Relaxed structures from a DFT study of Ti at the Σ7 (321)[-111] symmetric tilt grain boundary in fcc Rh

They can include metastable forms and reference structures, such as a clean host or a free molecule. Learned potentials proposed many of the starting structures, and made any amorphous part.

A periodic cell (Rh143Ti), relaxed in r2SCAN with the first 24 atoms held:
144
Lattice="8.7772 -4.1051 0 2.1943 8.2103 0 0 0 24.8754" pbc="T T T"
Rh 4.859 -0.434 0.525
Rh 2.664 3.671 0.525
Rh 9.247 3.671 0.525
Rh 2.851 1.184 0.847
Rh 9.433 1.184 0.847
Rh 7.239 5.289 0.847
Rh 9.316 -1.677 1.377
Rh 7.122 2.428 1.377
Rh 4.928 6.534 1.377
Rh 0.515 -0.152 1.903
Rh 7.097 -0.152 1.903
Rh 4.903 3.953 1.903
Rh 3.806 -0.152 22.973
Rh 1.611 3.953 22.973
Rh 8.194 3.953 22.973
Rh 6.025 -1.676 23.498
Rh 3.831 2.429 23.498
Rh 10.413 2.429 23.498
Rh 8.336 -2.921 24.029
Rh 6.142 1.184 24.029
Rh 3.947 5.289 24.029
Rh 1.568 -0.434 24.351
Rh 8.15 -0.434 24.351
Rh 5.956 3.671 24.351
Rh 7.138 -2.771 2.423
Rh 4.944 1.334 2.422
Rh 2.751 5.441 2.427
Rh 4.934 -1.331 2.946
Rh 2.736 2.777 2.947
Rh 9.321 2.775 2.944
Rh 2.737 0.143 3.404
Rh 9.317 0.14 3.406
Rh 7.124 4.244 3.407
Rh 0.555 1.617 3.933
Rh 7.136 1.613 3.934
Rh 4.945 5.718 3.934
Rh 7.143 -1.025 4.446
Rh 4.945 3.078 4.442
Rh 2.757 7.185 4.442
Rh 4.95 0.436 4.96
Rh 2.753 4.539 4.968
Rh 9.338 4.542 4.963
Rh 9.338 1.9 5.444
Rh 4.952 -2.215 5.463
Rh 2.752 1.895 5.468
Rh 2.753 -0.739 5.945
Rh 9.33 -0.741 5.957
Rh 7.137 3.359 5.951
Rh 0.563 0.721 6.47
Rh 7.149 0.738 6.494
Rh 4.953 4.846 6.49
Rh 7.146 -1.892 6.971
Rh 4.946 2.209 6.974
Rh 2.749 6.311 6.972
Rh 4.934 -0.44 7.459
Rh 2.748 3.672 7.478
Rh 9.34 3.663 7.472
Rh 2.752 1.036 8.001
Rh 9.344 1.015 8.011
Rh 7.149 5.13 7.995
Rh 9.344 -1.594 8.52
Rh 7.155 2.485 8.504
Rh 4.968 6.615 8.491
Rh 0.571 -0.144 9.025
Rh 4.964 3.963 9.034
Rh 7.184 -0.137 9.058
Rh 7.164 -2.754 9.486
Rh 4.991 1.314 9.489
Rh 2.762 5.432 9.491
Rh 4.949 -1.329 10.004
Rh 2.75 2.791 9.997
Rh 9.328 2.764 10.01
Rh 2.786 0.163 10.53
Rh 7.179 4.259 10.537
Ti 9.386 0.134 10.631
Rh 0.557 1.676 11.036
Rh 4.966 5.798 11.039
Rh 7.169 1.683 11.056
Rh 7.023 -1.195 11.586
Rh 4.829 2.904 11.59
Rh 2.627 6.996 11.595
Rh 5.025 0.425 11.912
Rh 2.881 4.537 11.93
Rh 9.418 4.533 11.917
Rh 1.706 0.428 12.956
Rh 8.258 0.441 12.989
Rh 6.09 4.537 12.957
Rh 1.498 2.927 13.249
Rh 3.717 -1.185 13.278
Rh 8.102 2.927 13.291
Rh 6.033 -2.438 13.82
Rh 3.831 1.676 13.805
Rh 1.635 5.772 13.8
Rh 10.438 4.252 14.341
Rh 6.027 0.142 14.356
Rh 3.856 4.247 14.36
Rh 8.204 -1.332 14.864
Rh 6.011 2.769 14.864
Rh 3.819 6.876 14.861
Rh 1.634 1.332 15.374
Rh 8.22 1.333 15.4
Rh 6.029 5.434 15.38
Rh 1.638 3.963 15.841
Rh 3.827 -0.142 15.851
Rh 8.223 3.963 15.853
Rh 6.018 -1.616 16.38
Rh 3.822 2.488 16.375
Rh 10.41 2.489 16.37
Rh 8.212 -3.083 16.882
Rh 6.013 1.025 16.884
Rh 3.824 5.131 16.881
Rh 1.629 -0.434 17.401
Rh 8.211 -0.436 17.404
Rh 6.017 3.67 17.404
Rh 1.628 2.21 17.903
Rh 8.213 2.211 17.908
Rh 6.018 6.314 17.905
Rh 3.832 0.74 18.391
Rh 1.639 4.845 18.388
Rh 8.223 4.845 18.393
Rh 6.017 -0.742 18.927
Rh 3.823 3.364 18.925
Rh 10.407 3.363 18.926
Rh 8.223 -2.211 19.409
Rh 6.028 1.894 19.411
Rh 3.834 6 19.407
Rh 1.64 0.434 19.91
Rh 8.223 0.434 19.912
Rh 6.028 4.539 19.911
Rh 3.834 -1.026 20.436
Rh 1.64 3.079 20.434
Rh 8.223 3.078 20.436
Rh 6.026 -2.493 20.941
Rh 3.832 1.613 20.94
Rh 1.639 5.718 20.939
Rh 6.018 0.14 21.467
Rh 3.823 4.246 21.466
Rh 10.406 4.245 21.467
Rh 8.215 -1.332 21.93
Rh 6.02 2.774 21.931
Rh 3.825 6.88 21.93
Rh 1.646 1.331 22.45
Rh 8.23 1.331 22.451
Rh 6.035 5.437 22.451

A periodic cell (Rh143Ti), relaxed in r2SCAN with the first 24 atoms held:
144
Lattice="8.7772 -4.1051 0 2.1943 8.2103 0 0 0 24.8754" pbc="T T T"
Rh 4.859 -0.434 0.525
Rh 2.664 3.671 0.525
Rh 9.247 3.671 0.525
Rh 2.851 1.184 0.847
Rh 9.433 1.184 0.847
Rh 7.239 5.289 0.847
Rh 9.316 -1.677 1.377
Rh 7.122 2.428 1.377
Rh 4.928 6.534 1.377
Rh 0.515 -0.152 1.903
Rh 7.097 -0.152 1.903
Rh 4.903 3.953 1.903
Rh 3.806 -0.152 22.973
Rh 1.611 3.953 22.973
Rh 8.194 3.953 22.973
Rh 6.025 -1.676 23.498
Rh 3.831 2.429 23.498
Rh 10.413 2.429 23.498
Rh 8.336 -2.921 24.029
Rh 6.142 1.184 24.029
Rh 3.947 5.289 24.029
Rh 1.568 -0.434 24.351
Rh 8.15 -0.434 24.351
Rh 5.956 3.671 24.351
Rh 7.135 -2.771 2.421
Rh 4.942 1.335 2.421
Rh 2.748 5.441 2.422
Rh 4.926 -1.328 2.944
Rh 2.734 2.777 2.945
Rh 9.317 2.776 2.946
Rh 2.732 0.146 3.413
Rh 9.315 0.145 3.406
Rh 7.12 4.25 3.405
Rh 0.547 1.617 3.934
Rh 7.133 1.617 3.933
Rh 4.936 5.725 3.936
Rh 7.133 -1.023 4.437
Rh 4.939 3.083 4.439
Rh 2.745 7.186 4.443
Rh 4.942 0.438 4.963
Rh 2.746 4.546 4.963
Rh 9.328 4.543 4.962
Rh 4.94 -2.207 5.464
Rh 2.751 1.903 5.47
Rh 9.332 1.898 5.472
Rh 9.321 -0.735 5.949
Rh 7.128 3.369 5.944
Rh 2.736 -0.737 5.955
Rh 7.139 0.742 6.481
Rh 0.555 0.751 6.474
Rh 4.939 4.851 6.488
Rh 7.13 -1.89 6.965
Rh 4.937 2.216 6.968
Rh 2.738 6.323 6.981
Rh 4.933 -0.433 7.471
Rh 2.734 3.662 7.462
Rh 9.327 3.676 7.47
Rh 2.739 1.026 7.997
Rh 9.329 1.038 8.003
Rh 7.129 5.134 7.994
Rh 9.329 -1.603 8.503
Rh 7.115 2.494 8.48
Rh 4.93 6.599 8.509
Rh 7.148 -0.133 9.022
Rh 4.94 3.976 9.03
Rh 0.569 -0.133 9.057
Rh 7.145 -2.77 9.484
Rh 4.957 1.344 9.485
Rh 2.751 5.467 9.523
Rh 4.932 -1.325 10.01
Rh 2.739 2.786 10.008
Rh 9.338 2.795 10.019
Rh 2.775 0.152 10.526
Rh 7.17 4.255 10.519
Rh 9.373 0.178 10.555
Rh 0.556 1.688 11.051
Rh 7.152 1.679 11.053
Rh 4.935 5.803 11.06
Rh 7.031 -1.155 11.572
Rh 4.849 2.928 11.573
Ti 2.552 6.998 11.708
Rh 5.016 0.44 11.905
Rh 2.827 4.525 11.93
Rh 9.381 4.566 11.893
Rh 1.735 0.417 12.924
Rh 8.296 0.437 12.969
Rh 6.12 4.54 12.954
Rh 3.742 -1.185 13.281
Rh 1.52 2.916 13.308
Rh 8.141 2.925 13.292
Rh 6.048 -2.433 13.828
Rh 3.866 1.68 13.812
Rh 1.644 5.726 13.86
Rh 6.061 0.146 14.335
Rh 3.871 4.25 14.338
Rh 10.452 4.232 14.301
Rh 3.831 6.872 14.845
Rh 8.221 -1.34 14.872
Rh 6.032 2.768 14.854
Rh 1.651 1.315 15.378
Rh 8.233 1.317 15.394
Rh 6.04 5.431 15.379
Rh 3.846 -0.146 15.846
Rh 8.237 3.955 15.845
Rh 1.653 3.933 15.883
Rh 6.033 -1.619 16.377
Rh 3.842 2.484 16.371
Rh 10.424 2.484 16.373
Rh 8.227 -3.091 16.879
Rh 6.028 1.019 16.88
Rh 3.836 5.125 16.88
Rh 1.639 -0.444 17.4
Rh 8.222 -0.444 17.41
Rh 6.029 3.665 17.4
Rh 1.641 2.197 17.909
Rh 8.224 2.206 17.905
Rh 6.027 6.31 17.904
Rh 3.844 0.734 18.388
Rh 1.649 4.842 18.397
Rh 8.232 4.839 18.387
Rh 6.027 -0.747 18.925
Rh 3.835 3.36 18.924
Rh 10.417 3.36 18.926
Rh 8.23 -2.218 19.411
Rh 6.036 1.89 19.408
Rh 3.842 5.994 19.412
Rh 1.648 0.429 19.91
Rh 8.229 0.431 19.913
Rh 6.037 4.536 19.909
Rh 3.839 -1.028 20.435
Rh 1.647 3.074 20.434
Rh 8.229 3.076 20.435
Rh 6.031 -2.495 20.94
Rh 3.839 1.611 20.939
Rh 1.643 5.715 20.942
Rh 6.021 0.139 21.467
Rh 3.827 4.243 21.468
Rh 10.409 4.244 21.468
Rh 8.218 -1.333 21.929
Rh 6.024 2.773 21.929
Rh 3.829 6.877 21.931
Rh 1.649 1.33 22.449
Rh 6.037 5.435 22.45
Rh 8.231 1.331 22.451

A periodic cell (Rh143Ti), relaxed in r2SCAN with the first 24 atoms held:
144
Lattice="8.7772 -4.1051 0 2.1943 8.2103 0 0 0 24.8754" pbc="T T T"
Rh 4.859 -0.434 0.525
Rh 2.664 3.671 0.525
Rh 9.247 3.671 0.525
Rh 2.851 1.184 0.847
Rh 9.433 1.184 0.847
Rh 7.239 5.289 0.847
Rh 9.316 -1.677 1.377
Rh 7.122 2.428 1.377
Rh 4.928 6.534 1.377
Rh 0.515 -0.152 1.903
Rh 7.097 -0.152 1.903
Rh 4.903 3.953 1.903
Rh 3.806 -0.152 22.973
Rh 1.611 3.953 22.973
Rh 8.194 3.953 22.973
Rh 6.025 -1.676 23.498
Rh 3.831 2.429 23.498
Rh 10.413 2.429 23.498
Rh 8.336 -2.921 24.029
Rh 6.142 1.184 24.029
Rh 3.947 5.289 24.029
Rh 1.568 -0.434 24.351
Rh 8.15 -0.434 24.351
Rh 5.956 3.671 24.351
Rh 7.135 -2.77 2.42
Rh 4.939 1.331 2.424
Rh 2.748 5.435 2.423
Rh 4.93 -1.329 2.95
Rh 2.733 2.773 2.948
Rh 9.325 2.775 2.948
Rh 2.731 0.142 3.406
Rh 9.312 0.139 3.412
Rh 7.119 4.246 3.405
Rh 0.544 1.615 3.94
Rh 7.137 1.622 3.91
Rh 4.939 5.714 3.934
Rh 7.131 -1.025 4.446
Rh 4.941 3.074 4.447
Rh 2.746 7.18 4.439
Rh 4.938 0.432 4.969
Rh 2.745 4.537 4.972
Rh 9.325 4.521 4.952
Rh 4.943 -2.211 5.466
Rh 2.746 1.891 5.474
Rh 9.326 1.887 5.473
Rh 2.721 -0.747 5.939
Rh 9.314 -0.74 5.959
Rh 7.129 3.361 5.953
Rh 0.549 0.742 6.49
Rh 7.132 0.735 6.503
Rh 4.948 4.844 6.494
Rh 7.126 -1.887 6.974
Rh 4.938 2.203 6.978
Rh 2.753 6.326 6.968
Rh 4.948 -0.435 7.486
Rh 2.735 3.666 7.48
Rh 9.318 3.667 7.476
Rh 2.757 1.015 7.998
Rh 9.306 1.018 8.004
Rh 7.131 5.155 7.998
Rh 9.308 -1.612 8.504
Rh 7.128 2.488 8.506
Rh 4.938 6.597 8.506
Rh 0.556 -0.143 9.028
Ti 7.133 -0.14 9.035
Rh 4.942 3.963 9.037
Rh 7.132 -2.769 9.484
Rh 4.959 1.319 9.498
Rh 2.743 5.436 9.492
Rh 4.938 -1.331 10.016
Rh 9.309 2.749 10.031
Rh 2.716 2.789 10.016
Rh 9.343 0.146 10.542
Rh 2.777 0.151 10.533
Rh 7.164 4.254 10.538
Rh 7.131 1.655 11.049
Rh 0.556 1.672 11.053
Rh 4.932 5.773 11.067
Rh 7.072 -1.148 11.569
Rh 4.815 2.909 11.601
Rh 2.626 7.028 11.59
Rh 5.019 0.424 11.919
Rh 2.836 4.547 11.928
Rh 9.4 4.554 11.907
Rh 1.73 0.431 12.959
Rh 8.32 0.449 12.976
Rh 6.118 4.529 12.956
Rh 3.728 -1.195 13.28
Rh 1.536 2.917 13.274
Rh 8.143 2.942 13.307
Rh 6.04 -2.439 13.823
Rh 3.852 1.674 13.818
Rh 1.663 5.784 13.824
Rh 6.073 0.151 14.337
Rh 3.878 4.254 14.34
Rh 10.46 4.261 14.333
Rh 8.226 -1.331 14.862
Rh 6.035 2.77 14.862
Rh 3.84 6.879 14.865
Rh 1.656 1.33 15.381
Rh 8.243 1.33 15.391
Rh 6.044 5.434 15.383
Rh 3.855 -0.142 15.846
Rh 1.661 3.963 15.845
Rh 8.242 3.965 15.851
Rh 6.037 -1.613 16.373
Rh 3.844 2.492 16.373
Rh 10.428 2.494 16.376
Rh 8.23 -3.078 16.878
Rh 6.034 1.025 16.878
Rh 3.84 5.13 16.878
Rh 1.645 -0.435 17.403
Rh 8.227 -0.435 17.405
Rh 6.033 3.67 17.404
Rh 1.644 2.21 17.904
Rh 8.227 2.213 17.907
Rh 6.032 6.315 17.905
Rh 3.847 0.74 18.388
Rh 1.652 4.845 18.388
Rh 8.236 4.846 18.387
Rh 6.031 -0.741 18.926
Rh 3.836 3.364 18.924
Rh 10.42 3.365 18.925
Rh 8.233 -2.212 19.409
Rh 6.039 1.894 19.409
Rh 3.845 5.999 19.409
Rh 1.65 0.434 19.91
Rh 8.233 0.434 19.911
Rh 6.039 4.54 19.91
Rh 3.843 -1.026 20.435
Rh 1.649 3.079 20.434
Rh 8.232 3.08 20.434
Rh 6.034 -2.492 20.941
Rh 3.839 1.613 20.94
Rh 1.645 5.718 20.939
Rh 6.022 0.141 21.467
Rh 3.829 4.246 21.467
Rh 10.411 4.246 21.467
Rh 8.22 -1.331 21.929
Rh 6.025 2.775 21.929
Rh 3.83 6.88 21.929
Rh 8.232 1.331 22.449
Rh 1.649 1.332 22.451
Rh 6.038 5.437 22.451

A periodic cell (Rh143Ti), relaxed in r2SCAN with the first 24 atoms held:
144
Lattice="8.7772 -4.1051 0 2.1943 8.2103 0 0 0 24.8754" pbc="T T T"
Rh 4.859 -0.434 0.525
Rh 2.664 3.671 0.525
Rh 9.247 3.671 0.525
Rh 2.851 1.184 0.847
Rh 9.433 1.184 0.847
Rh 7.239 5.289 0.847
Rh 9.316 -1.677 1.377
Rh 7.122 2.428 1.377
Rh 4.928 6.534 1.377
Rh 0.515 -0.152 1.903
Rh 7.097 -0.152 1.903
Rh 4.903 3.953 1.903
Rh 3.806 -0.152 22.973
Rh 1.611 3.953 22.973
Rh 8.194 3.953 22.973
Rh 6.025 -1.676 23.498
Rh 3.831 2.429 23.498
Rh 10.413 2.429 23.498
Rh 8.336 -2.921 24.029
Rh 6.142 1.184 24.029
Rh 3.947 5.289 24.029
Rh 1.568 -0.434 24.351
Rh 8.15 -0.434 24.351
Rh 5.956 3.671 24.351
Rh 7.136 -2.775 2.424
Rh 4.944 1.335 2.42
Rh 2.748 5.438 2.424
Rh 4.93 -1.333 2.946
Rh 2.735 2.777 2.945
Rh 9.316 2.773 2.947
Rh 2.738 0.143 3.409
Rh 9.317 0.142 3.412
Rh 7.121 4.245 3.41
Rh 0.551 1.614 3.936
Rh 7.132 1.615 3.932
Rh 4.938 5.719 3.939
Rh 7.138 -1.031 4.439
Rh 4.938 3.081 4.445
Rh 2.748 7.19 4.425
Rh 4.948 0.434 4.961
Rh 2.746 4.54 4.969
Rh 9.334 4.535 4.971
Rh 4.944 -2.213 5.471
Rh 2.748 1.877 5.455
Rh 9.333 1.893 5.471
Rh 2.741 -0.742 5.95
Rh 9.327 -0.739 5.95
Rh 7.129 3.361 5.956
Rh 0.56 0.738 6.495
Rh 7.124 0.735 6.47
Rh 4.94 4.847 6.493
Rh 7.139 -1.897 6.975
Rh 4.933 2.213 6.97
Rh 2.746 6.31 6.993
Rh 4.95 -0.424 7.466
Rh 2.741 3.679 7.487
Rh 9.332 3.661 7.481
Rh 2.74 1.023 7.997
Rh 9.335 1.027 8.014
Rh 7.133 5.127 8.002
Rh 9.335 -1.583 8.502
Rh 7.154 2.478 8.498
Rh 4.931 6.59 8.505
Rh 0.562 -0.156 9.046
Rh 7.149 -0.141 9.032
Rh 4.932 3.97 9.026
Rh 7.147 -2.773 9.5
Rh 4.951 1.334 9.486
Ti 2.772 5.448 9.523
Rh 4.941 -1.322 9.998
Rh 2.738 2.787 10.006
Rh 9.333 2.776 10.006
Rh 2.773 0.132 10.538
Rh 9.374 0.153 10.539
Rh 7.143 4.269 10.547
Rh 7.147 1.678 11.05
Rh 4.967 5.789 11.044
Rh 0.554 1.676 11.057
Rh 6.994 -1.207 11.619
Rh 4.829 2.927 11.573
Rh 2.619 7.003 11.612
Rh 5.014 0.437 11.909
Rh 2.841 4.525 11.928
Rh 9.401 4.527 11.916
Rh 1.734 0.432 12.953
Rh 8.299 0.428 12.953
Rh 6.097 4.534 12.973
Rh 3.732 -1.182 13.291
Rh 1.514 2.911 13.278
Rh 8.103 2.913 13.279
Rh 6.034 -2.44 13.821
Rh 3.845 1.684 13.813
Rh 1.645 5.773 13.813
Rh 6.056 0.147 14.332
Rh 10.451 4.253 14.336
Rh 3.872 4.26 14.364
Rh 8.214 -1.334 14.864
Rh 6.022 2.765 14.868
Rh 3.83 6.88 14.858
Rh 1.648 1.331 15.378
Rh 8.23 1.327 15.381
Rh 6.038 5.436 15.388
Rh 3.845 -0.139 15.85
Rh 1.65 3.96 15.846
Rh 8.236 3.96 15.845
Rh 6.029 -1.616 16.374
Rh 3.834 2.49 16.376
Rh 10.419 2.489 16.37
Rh 8.222 -3.081 16.879
Rh 6.027 1.023 16.878
Rh 3.832 5.131 16.881
Rh 1.637 -0.436 17.401
Rh 8.22 -0.436 17.403
Rh 6.027 3.669 17.404
Rh 1.637 2.209 17.905
Rh 8.221 2.208 17.903
Rh 6.026 6.315 17.907
Rh 3.841 0.739 18.389
Rh 1.646 4.845 18.389
Rh 8.23 4.843 18.388
Rh 6.025 -0.743 18.924
Rh 3.83 3.364 18.926
Rh 10.414 3.363 18.924
Rh 8.228 -2.212 19.409
Rh 6.034 1.893 19.408
Rh 3.839 6 19.409
Rh 1.646 0.433 19.909
Rh 8.228 0.433 19.91
Rh 6.035 4.539 19.91
Rh 3.839 -1.027 20.436
Rh 1.645 3.078 20.435
Rh 8.228 3.078 20.433
Rh 6.03 -2.493 20.94
Rh 3.836 1.613 20.94
Rh 1.642 5.718 20.94
Rh 6.021 0.14 21.467
Rh 3.826 4.246 21.466
Rh 10.409 4.245 21.466
Rh 8.217 -1.332 21.93
Rh 6.023 2.774 21.929
Rh 3.828 6.88 21.93
Rh 1.648 1.331 22.45
Rh 8.231 1.331 22.45
Rh 6.036 5.436 22.45

A periodic cell (Rh143Ti), relaxed in r2SCAN with the first 24 atoms held:
144
Lattice="8.7772 -4.1051 0 2.1943 8.2103 0 0 0 24.8754" pbc="T T T"
Rh 4.859 -0.434 0.525
Rh 2.664 3.671 0.525
Rh 9.247 3.671 0.525
Rh 2.851 1.184 0.847
Rh 9.433 1.184 0.847
Rh 7.239 5.289 0.847
Rh 9.316 -1.677 1.377
Rh 7.122 2.428 1.377
Rh 4.928 6.534 1.377
Rh 0.515 -0.152 1.903
Rh 7.097 -0.152 1.903
Rh 4.903 3.953 1.903
Rh 3.806 -0.152 22.973
Rh 1.611 3.953 22.973
Rh 8.194 3.953 22.973
Rh 6.025 -1.676 23.498
Rh 3.831 2.429 23.498
Rh 10.413 2.429 23.498
Rh 8.336 -2.921 24.029
Rh 6.142 1.184 24.029
Rh 3.947 5.289 24.029
Rh 1.568 -0.434 24.351
Rh 8.15 -0.434 24.351
Rh 5.956 3.671 24.351
Rh 7.138 -2.774 2.422
Rh 4.942 1.332 2.425
Rh 2.747 5.436 2.425
Rh 4.93 -1.333 2.945
Rh 2.735 2.769 2.946
Rh 9.316 2.771 2.947
Rh 2.733 0.139 3.405
Rh 9.313 0.136 3.406
Rh 7.122 4.242 3.409
Rh 0.552 1.611 3.941
Rh 7.133 1.61 3.938
Rh 4.946 5.719 3.938
Rh 7.137 -1.03 4.439
Rh 4.94 3.075 4.445
Rh 2.748 7.182 4.44
Rh 2.751 4.545 4.936
Rh 4.941 0.43 4.968
Rh 9.334 4.531 4.964
Rh 4.948 -2.217 5.466
Rh 2.748 1.892 5.473
Rh 9.335 1.883 5.47
Rh 2.739 -0.758 5.942
Rh 9.327 -0.749 5.957
Rh 7.128 3.355 5.954
Rh 0.561 0.734 6.487
Rh 7.142 0.73 6.496
Rh 4.944 4.835 6.493
Rh 7.119 -1.908 6.963
Rh 4.933 2.198 6.976
Rh 2.746 6.304 6.975
Rh 4.936 -0.444 7.472
Rh 2.744 3.658 7.486
Rh 9.331 3.659 7.475
Rh 2.745 1.039 8.015
Rh 9.337 1.01 8.005
Rh 7.148 5.134 7.991
Rh 9.349 -1.611 8.517
Rh 7.134 2.48 8.506
Rh 4.942 6.59 8.502
Rh 7.168 -0.16 9.034
Rh 0.565 -0.129 9.023
Rh 4.937 3.938 9.014
Rh 7.148 -2.781 9.495
Rh 4.938 1.321 9.498
Rh 2.763 5.4 9.501
Rh 4.937 -1.336 10.007
Rh 9.324 2.763 10.007
Ti 2.751 2.761 10.098
Rh 2.762 0.142 10.544
Rh 9.377 0.141 10.548
Rh 7.166 4.243 10.537
Rh 4.962 5.726 11.038
Rh 0.567 1.656 11.051
Rh 7.135 1.673 11.057
Rh 7.018 -1.206 11.593
Rh 4.842 2.918 11.578
Rh 2.641 7.037 11.569
Rh 5.015 0.431 11.911
Rh 9.399 4.513 11.922
Rh 2.865 4.562 11.944
Rh 1.722 0.429 12.972
Rh 8.3 0.432 12.957
Rh 6.114 4.554 12.973
Rh 3.721 -1.179 13.281
Rh 1.528 2.92 13.26
Rh 8.098 2.916 13.28
Rh 6.042 -2.422 13.818
Rh 3.843 1.683 13.811
Rh 1.636 5.788 13.822
Rh 6.059 0.156 14.335
Rh 3.872 4.261 14.35
Rh 10.449 4.262 14.343
Rh 8.221 -1.326 14.861
Rh 6.018 2.779 14.866
Rh 3.825 6.88 14.863
Rh 1.647 1.341 15.38
Rh 8.224 1.337 15.381
Rh 6.037 5.446 15.388
Rh 3.845 -0.134 15.846
Rh 1.651 3.97 15.843
Rh 8.233 3.968 15.847
Rh 6.03 -1.608 16.374
Rh 3.833 2.493 16.375
Rh 10.417 2.496 16.374
Rh 8.221 -3.074 16.879
Rh 6.026 1.03 16.879
Rh 3.832 5.135 16.883
Rh 1.637 -0.429 17.402
Rh 8.221 -0.431 17.402
Rh 6.025 3.675 17.405
Rh 1.637 2.215 17.905
Rh 8.22 2.213 17.904
Rh 6.026 6.32 17.905
Rh 3.84 0.743 18.389
Rh 1.647 4.849 18.389
Rh 8.23 4.849 18.388
Rh 6.025 -0.737 18.925
Rh 3.83 3.367 18.926
Rh 10.413 3.368 18.925
Rh 8.228 -2.208 19.409
Rh 6.033 1.897 19.409
Rh 3.84 6.004 19.409
Rh 1.645 0.437 19.91
Rh 8.228 0.437 19.91
Rh 6.034 4.543 19.911
Rh 3.839 -1.023 20.435
Rh 1.644 3.081 20.435
Rh 8.227 3.082 20.434
Rh 6.03 -2.49 20.94
Rh 3.836 1.615 20.94
Rh 1.642 5.72 20.939
Rh 6.021 0.143 21.467
Rh 3.826 4.248 21.468
Rh 10.409 4.248 21.467
Rh 8.217 -1.329 21.93
Rh 6.023 2.776 21.929
Rh 3.828 6.881 21.929
Rh 8.231 1.333 22.45
Rh 1.648 1.333 22.451
Rh 6.036 5.438 22.451

A periodic cell (Rh143Ti), relaxed in r2SCAN with the first 24 atoms held:
144
Lattice="8.7772 -4.1051 0 2.1943 8.2103 0 0 0 24.8754" pbc="T T T"
Rh 4.859 -0.434 0.525
Rh 2.664 3.671 0.525
Rh 9.247 3.671 0.525
Rh 2.851 1.184 0.847
Rh 9.433 1.184 0.847
Rh 7.239 5.289 0.847
Rh 9.316 -1.677 1.377
Rh 7.122 2.428 1.377
Rh 4.928 6.534 1.377
Rh 0.515 -0.152 1.903
Rh 7.097 -0.152 1.903
Rh 4.903 3.953 1.903
Rh 3.806 -0.152 22.973
Rh 1.611 3.953 22.973
Rh 8.194 3.953 22.973
Rh 6.025 -1.676 23.498
Rh 3.831 2.429 23.498
Rh 10.413 2.429 23.498
Rh 8.336 -2.921 24.029
Rh 6.142 1.184 24.029
Rh 3.947 5.289 24.029
Rh 1.568 -0.434 24.351
Rh 8.15 -0.434 24.351
Rh 5.956 3.671 24.351
Rh 7.136 -2.773 2.423
Rh 4.94 1.335 2.424
Rh 2.747 5.439 2.423
Rh 4.927 -1.329 2.945
Rh 9.316 2.776 2.947
Rh 2.733 2.777 2.95
Rh 2.73 0.143 3.408
Rh 9.313 0.14 3.404
Rh 7.119 4.247 3.407
Rh 0.546 1.613 3.935
Rh 7.128 1.614 3.934
Rh 4.935 5.721 3.933
Rh 7.128 -1.027 4.44
Rh 4.938 3.078 4.441
Rh 2.743 7.188 4.44
Rh 4.937 0.436 4.966
Rh 2.749 4.543 4.966
Rh 9.328 4.543 4.97
Rh 4.938 -2.209 5.461
Rh 2.74 1.894 5.47
Rh 9.326 1.895 5.464
Rh 9.32 -0.732 5.926
Rh 7.125 3.362 5.948
Rh 2.731 -0.739 5.953
Rh 0.549 0.74 6.496
Rh 7.137 0.736 6.492
Rh 4.94 4.848 6.485
Rh 7.127 -1.893 6.973
Rh 4.931 2.211 6.973
Rh 2.732 6.299 6.962
Rh 4.928 -0.437 7.474
Rh 2.733 3.669 7.477
Rh 9.323 3.673 7.471
Rh 2.732 1.03 8.003
Rh 9.322 1.022 8.002
Rh 7.106 5.129 7.982
Rh 9.314 -1.618 8.519
Rh 7.132 2.493 8.504
Rh 4.925 6.604 8.504
Rh 7.141 -0.146 9.037
Rh 4.954 3.976 9.019
Rh 0.556 -0.124 9.056
Rh 7.144 -2.771 9.495
Rh 4.941 1.33 9.493
Rh 2.742 5.434 9.496
Rh 4.937 -1.336 10.005
Rh 2.72 2.762 10.019
Rh 9.321 2.808 10.002
Rh 2.754 0.162 10.544
Rh 7.156 4.261 10.532
Rh 9.349 0.129 10.558
Ti 0.571 1.689 11.089
Rh 7.144 1.68 11.065
Rh 4.952 5.783 11.058
Rh 6.995 -1.184 11.592
Rh 4.826 2.927 11.584
Rh 2.626 7.025 11.598
Rh 5.002 0.455 11.914
Rh 2.833 4.535 11.908
Rh 9.404 4.535 11.907
Rh 8.311 0.421 12.966
Rh 1.741 0.461 12.955
Rh 6.122 4.527 12.961
Rh 3.742 -1.196 13.27
Rh 8.132 2.907 13.3
Rh 1.566 2.95 13.322
Rh 6.053 -2.435 13.81
Rh 3.855 1.677 13.828
Rh 1.661 5.766 13.819
Rh 6.07 0.144 14.335
Rh 3.883 4.257 14.342
Rh 10.467 4.257 14.328
Rh 8.232 -1.337 14.864
Rh 6.039 2.771 14.871
Rh 3.839 6.867 14.861
Rh 1.659 1.33 15.382
Rh 8.24 1.323 15.391
Rh 6.051 5.434 15.381
Rh 3.853 -0.145 15.843
Rh 8.247 3.96 15.849
Rh 1.661 3.966 15.877
Rh 6.04 -1.617 16.376
Rh 3.847 2.488 16.377
Rh 10.43 2.493 16.371
Rh 8.233 -3.083 16.876
Rh 6.035 1.02 16.879
Rh 3.845 5.131 16.88
Rh 1.647 -0.438 17.404
Rh 8.228 -0.439 17.405
Rh 6.037 3.668 17.405
Rh 1.646 2.208 17.913
Rh 8.228 2.209 17.908
Rh 6.035 6.314 17.904
Rh 3.847 0.738 18.389
Rh 1.654 4.845 18.392
Rh 8.238 4.843 18.39
Rh 6.032 -0.744 18.926
Rh 3.839 3.365 18.924
Rh 10.421 3.363 18.925
Rh 8.234 -2.214 19.41
Rh 6.04 1.893 19.409
Rh 3.847 5.998 19.411
Rh 1.651 0.432 19.912
Rh 8.234 0.433 19.911
Rh 6.041 4.538 19.911
Rh 3.844 -1.027 20.435
Rh 1.651 3.079 20.437
Rh 8.233 3.078 20.435
Rh 6.035 -2.493 20.941
Rh 3.841 1.612 20.94
Rh 1.645 5.717 20.94
Rh 6.024 0.14 21.467
Rh 3.83 4.246 21.468
Rh 10.412 4.244 21.468
Rh 8.22 -1.331 21.93
Rh 6.026 2.774 21.93
Rh 3.831 6.879 21.93
Rh 1.65 1.331 22.45
Rh 8.233 1.332 22.451
Rh 6.039 5.437 22.452
